Relaxed structures: Pnma Pd3B(010) on P63/mmc Ru(0001)

1 cell of Pd3B(010) on 4 of Ru(0001), with [001] along [1-100]; the film is strained by −1.4% and −3.6% in the plane and +3.6% along its normal. The learned potential PET-MAD placed the film on the substrate, for up to three pairs of terminations. DFT then relaxed up to 6 Å on each side of the interface, with the rest of the substrate held and the rest of the film rigid, and the same atoms of each slab alone.

The interface (8 B, 24 Pd and 24 Ru atoms), relaxed in r2SCAN+rVV10:
56
Lattice="0 4.6751 0 -5.3983 0 0 0 0 40.32" pbc="T T F"
Ru -5.397 1.557 6.58
Ru -2.698 1.557 6.58
Ru -4.048 3.895 6.58
Ru -1.349 3.895 6.58
Ru -4.049 0.779 8.633
Ru -1.349 0.779 8.633
Ru -2.699 3.117 8.633
Ru 0 3.117 8.633
Ru -2.7 1.557 10.784
Ru -0.001 1.557 10.784
Ru -4.049 3.895 10.784
Ru -1.35 3.895 10.784
Ru -4.052 0.781 12.937
Ru -1.352 0.781 12.937
Ru -2.7 3.126 12.928
Ru -0.001 3.133 12.924
Ru -0.007 1.573 15.04
Ru -2.703 1.559 15.068
Ru -4.04 3.881 15.06
Ru -1.361 3.881 15.062
Ru -1.32 0.749 17.078
Ru -4.086 0.755 17.07
Ru -0.002 3.127 17.116
Ru -2.706 3.119 17.192
Pd -2.735 0.887 19.308
Pd -0.053 1.596 19.303
Pd -3.521 3.155 20.594
Pd -0.821 4.001 20.616
B -4.309 0.396 20.711
B -1.618 2.086 20.729
Pd -2.738 0.888 22.06
Pd -0.035 1.589 22.053
Pd -1.977 3.227 23.169
Pd -4.674 3.919 23.173
Pd -1.206 0.808 24.568
Pd -3.911 1.657 24.569
B -0.428 2.775 24.568
B -3.114 4.395 24.57
Pd -1.973 3.21 25.966
Pd -4.665 3.909 25.967
Pd -2.742 0.874 27.111
Pd -0.036 1.572 27.113
B -4.292 0.39 28.51
B -1.581 2.007 28.51
Pd -3.5 3.127 28.51
Pd -0.805 3.975 28.51
Pd -2.739 0.866 29.904
Pd -0.037 1.555 29.905
Pd -1.965 3.205 31.023
Pd -4.663 3.89 31.023
Pd -1.212 0.799 32.446
Pd -3.914 1.618 32.447
B -0.413 2.749 32.45
B -3.11 4.348 32.45
Pd -2.016 3.153 33.782
Pd -4.715 3.94 33.782

The strained slab of Pnma Pd3B(010) alone (8 B and 24 Pd atoms), relaxed in r2SCAN+rVV10:
32
Lattice="0 4.6751 0 -5.3983 0 0 0 0 28" pbc="T T F"
Pd -2.75 0.831 6.756
Pd -0.051 1.619 6.756
B -4.331 0.412 8.091
B -1.631 2.038 8.09
Pd -3.523 3.135 8.114
Pd -0.824 3.99 8.116
Pd -2.761 0.869 9.507
Pd -0.062 1.583 9.508
Pd -2.013 3.204 10.642
Pd -4.708 3.921 10.644
Pd -1.226 0.798 12.03
Pd -3.931 1.647 12.031
B -0.449 2.765 12.03
B -3.134 4.385 12.032
Pd -1.993 3.2 13.428
Pd -4.685 3.899 13.429
Pd -2.762 0.865 14.573
Pd -0.056 1.562 14.575
B -4.312 0.38 15.972
B -1.601 1.997 15.972
Pd -3.52 3.117 15.972
Pd -0.826 3.965 15.972
Pd -2.759 0.856 17.366
Pd -0.057 1.545 17.367
Pd -1.985 3.195 18.485
Pd -4.684 3.88 18.485
Pd -1.232 0.789 19.907
Pd -3.934 1.608 19.909
B -0.433 2.739 19.912
B -3.13 4.338 19.912
Pd -2.036 3.143 21.244
Pd -4.735 3.931 21.244
